Crystal record: Mo2RuTe4 (P-1)

The starting structure is a guess, made by putting other elements into another crystal's structure, and relaxing or resizing it with learned potentials.

How was it computed?
The geometry is from r2SCAN (VASP, 450 eV cutoff) under symmetry constraints. Single-point runs followed with the hybrid HSE06 (VASP). Values from PBEsol (VASP) follow a separate relaxation.

Computing times, on virtual CPUs of a shared Intel Xeon server
Method | k-points | One run
r2SCAN (VASP) | 4×4×4 | not given
r2SCAN (GPAW) | 4×4×4 | 31 min on 8 CPUs
PBEsol (VASP) | 4×4×4 | not given
LAK (VASP) | 4×4×4 | not given
SCAN+rVV10 (VASP) | 4×4×4 | not given
HSE06 (VASP) | 2×2×2 | not given
HSEsol (VASP) | 2×2×2 | not given
One run is the wall time to compute the 14-atom cell from scratch, at fixed geometry with those k-points, plus any analysis of its bands, orbitals and charges, which differs between methods. Semilocal runs correct the energies, forces and stresses of HSE06 (VASP) and HSEsol (VASP) for a coarse k-mesh, and a single run's time leaves them out.

Spin-orbit coupling is left out of the properties listed below, though the crystal holds Te. The HSE06 k-mesh is coarse, which can put its gap about 0.05 eV off.

Where are the atoms?
The crystal is triclinic (P-1). Its primitive cell in fractional coordinates:
a, b, c = 7.103, 7.111, 7.236 Å; α, β, γ = 93.03°, 94.6°, 94.46°
Mo 0.0838 0.7507 0.4507
Mo 0.9162 0.2493 0.5493
Mo 0.2524 0.4623 0.5892
Mo 0.7476 0.5377 0.4108
Ru 0.0491 0.4084 0.2459
Ru 0.9509 0.5916 0.7541
Te 0.1178 0.2894 0.8883
Te 0.8822 0.7106 0.1117
Te 0.2317 0.1248 0.3831
Te 0.7683 0.8752 0.6169
Te 0.283 0.7963 0.7898
Te 0.717 0.2037 0.2102
Te 0.3768 0.6232 0.2719
Te 0.6232 0.3768 0.7281

What does the calculation predict?
Property | Method and value
Band gap (eV) | r2SCAN gives 0.24, HSE06 gives 0.52, PBEsol gives 0.00
Formation energy (eV/atom) | r2SCAN gives −0.375, PBEsol gives −0.318
Volume per atom (Å³) | r2SCAN gives 25.90, PBEsol gives 24.42
Bulk modulus (GPa) | PBEsol gives 45
Harmonic-mean hole mass (m_e) | HSE06 gives 0.35
Shear modulus (GPa) | PBEsol gives 25

The r2SCAN gap is so narrow that the bands may be crossed or inverted.

What is known of its stability?
At 0 K, PBEsol finds no imaginary vibration at the zone centre.